Relaxed surfaces of LaPtGe (I41md)

Miller indices refer to the conventional cell with roughly a = 4.2 Å, c = 14.9 Å. A slab's termination, or an adsorbate's site, needn't be the most stable one. Unless it was free, the lattice is the bulk crystal's, which may come from another functional.

A (112) slab (6 Ge, 6 La and 6 Pt atoms), relaxed in RPBE with the first 10 atoms held:
18
Lattice="6.1317 0 0 0 8.2169 0 0 0 22.2731" pbc="T T F"
Pt 4.576 2.033 6.983
Pt 0.023 6.142 6.983
La 1.425 0.66 7.172
Ge 0.302 3.663 7.232
La 3.174 4.769 7.172
Ge 4.297 7.771 7.232
Pt 1.533 3.023 9.414
Pt 3.066 7.132 9.414
La 4.599 1.819 9.899
La 0 5.928 9.899
Ge 1.55 0.678 10.464
Ge 3.049 4.786 10.464
Pt 6.062 0.122 12.342
Pt 4.668 4.23 12.342
La 1.491 2.983 12.651
La 3.107 7.091 12.651
Ge 4.44 1.871 13.155
Ge 0.159 5.979 13.155

A (112) slab with H added as an adsorbate (6 Ge, 1 H, 6 La and 6 Pt atoms), relaxed in RPBE with the first 10 atoms held:
19
Lattice="6.1317 0 0 0 8.2169 0 0 0 22.2731" pbc="T T F"
Ge 4.454 1.869 6.641
Ge 0.145 5.978 6.641
La 1.5 2.976 7.171
La 3.099 7.084 7.171
Pt 6.079 0.124 7.477
Pt 4.651 4.232 7.477
Ge 1.533 0.676 9.414
Ge 3.066 4.784 9.414
La 4.599 1.819 9.874
La 0 5.928 9.874
Pt 1.521 3.02 10.389
Pt 3.122 7.154 10.445
Ge 0.028 3.539 12.355
Ge 4.629 7.819 12.357
La 1.51 0.7 12.613
La 3.046 4.779 12.587
Pt 0.095 5.98 12.869
Pt 4.36 1.948 13.097
H 3.068 2.556 14.003

A (112) slab with H added as an adsorbate (6 Ge, 1 H, 6 La and 6 Pt atoms), relaxed in RPBE with the first 10 atoms held:
19
Lattice="6.1317 0 0 0 8.2169 0 0 0 22.2731" pbc="T T F"
Ge 4.454 1.869 6.641
Ge 0.145 5.978 6.641
La 1.5 2.976 7.171
La 3.099 7.084 7.171
Pt 6.079 0.124 7.477
Pt 4.651 4.232 7.477
Ge 1.533 0.676 9.414
Ge 3.066 4.784 9.414
La 4.599 1.819 9.874
La 0 5.928 9.874
Pt 1.539 3.016 10.421
Pt 3.082 7.132 10.457
La 1.512 0.714 12.634
Ge 0.406 3.743 12.617
La 3.257 4.846 12.626
Ge 4.395 7.868 12.562
Pt 4.678 2.114 12.78
Pt 0.083 6.207 12.783
H 3.248 7.317 13.692

A (112) slab with H added as an adsorbate (6 Ge, 1 H, 6 La and 6 Pt atoms), relaxed in RPBE with the first 10 atoms held:
19
Lattice="6.1317 0 0 0 8.2169 0 0 0 22.2731" pbc="T T F"
Pt 4.576 2.033 6.983
Pt 0.023 6.142 6.983
La 1.425 0.66 7.172
Ge 0.302 3.663 7.232
La 3.174 4.769 7.172
Ge 4.297 7.771 7.232
Pt 1.533 3.023 9.414
Pt 3.066 7.132 9.414
La 4.599 1.819 9.899
La 0 5.928 9.899
Ge 1.569 0.694 10.493
Ge 3.039 4.781 10.451
Pt 6.043 0.033 12.333
Pt 4.6 4.197 12.373
La 3.108 7.078 12.626
La 1.574 2.972 12.684
Ge 0.16 5.891 13.125
Ge 4.621 1.875 13.198
H 3.16 1.281 13.842

A (112) slab with H added as an adsorbate (6 Ge, 1 H, 6 La and 6 Pt atoms), relaxed in RPBE with the first 10 atoms held:
19
Lattice="6.1317 0 0 0 8.2169 0 0 0 22.2731" pbc="T T F"
Pt 4.576 2.033 6.983
Pt 0.023 6.142 6.983
La 1.425 0.66 7.172
Ge 0.302 3.663 7.232
La 3.174 4.769 7.172
Ge 4.297 7.771 7.232
Pt 1.533 3.023 9.414
Pt 3.066 7.132 9.414
La 4.599 1.819 9.899
La 0 5.928 9.899
Ge 1.507 0.647 10.467
Ge 2.972 4.828 10.542
Pt 4.763 4.256 12.26
Pt 0.018 0.038 12.526
La 3.241 7.116 12.637
La 1.565 2.899 12.671
Ge 4.489 1.936 13.123
Ge 0.481 5.783 13.088
H 5.582 7.777 13.986

A (112) slab with CH3 added as an adsorbate (1 C, 6 Ge, 3 H, 6 La and 6 Pt atoms), relaxed in RPBE with the first 10 atoms held:
22
Lattice="6.1317 0 0 0 8.2169 0 0 0 22.2731" pbc="T T F"
Pt 4.576 2.033 6.983
Pt 0.023 6.142 6.983
La 1.425 0.66 7.172
Ge 0.302 3.663 7.232
La 3.174 4.769 7.172
Ge 4.297 7.771 7.232
Pt 1.533 3.023 9.414
Pt 3.066 7.132 9.414
La 4.599 1.819 9.899
La 0 5.928 9.899
Ge 3.067 4.778 10.419
Ge 1.575 0.69 10.499
Pt 6.084 0.023 12.346
Pt 4.641 4.19 12.342
La 1.528 3.016 12.609
La 3.136 7.009 12.587
Ge 0.177 5.896 13.149
Ge 4.549 1.839 13.161
C 3.553 1.492 14.958
H 2.561 1.965 15.08
H 3.436 0.422 15.193
H 4.198 1.923 15.735

A (112) slab with CH3 added as an adsorbate (1 C, 6 Ge, 3 H, 6 La and 6 Pt atoms), relaxed in RPBE with the first 10 atoms held:
22
Lattice="6.1317 0 0 0 8.2169 0 0 0 22.2731" pbc="T T F"
Ge 4.454 1.869 6.641
Ge 0.145 5.978 6.641
La 1.5 2.976 7.171
La 3.099 7.084 7.171
Pt 6.079 0.124 7.477
Pt 4.651 4.232 7.477
Ge 1.533 0.676 9.414
Ge 3.066 4.784 9.414
La 4.599 1.819 9.874
La 0 5.928 9.874
Pt 1.54 3.011 10.383
Pt 3.112 7.154 10.457
Ge 0.005 3.575 12.293
Ge 4.594 7.855 12.396
La 1.517 0.675 12.584
La 3.088 4.751 12.623
Pt 0.113 6.03 12.823
Pt 4.406 1.946 13.233
H 2.408 3.26 14.848
C 3.503 3.07 14.868
H 4.008 4.035 15.094
H 3.674 2.448 15.759

A (112) slab (6 Ge, 6 La and 6 Pt atoms), relaxed in RPBE with the first 10 atoms held:
18
Lattice="6.1317 0 0 0 8.2169 0 0 0 22.2731" pbc="T T F"
Ge 4.454 1.869 6.641
Ge 0.145 5.978 6.641
La 1.5 2.976 7.171
La 3.099 7.084 7.171
Pt 6.079 0.124 7.477
Pt 4.651 4.232 7.477
Ge 1.533 0.676 9.414
Ge 3.066 4.784 9.414
La 4.599 1.819 9.874
La 0 5.928 9.874
Pt 1.526 3.02 10.436
Pt 3.074 7.128 10.435
La 1.434 0.679 12.616
Ge 0.284 3.687 12.583
La 3.165 4.788 12.616
Ge 4.314 7.796 12.583
Pt 4.56 2.058 12.801
Pt 0.038 6.166 12.802
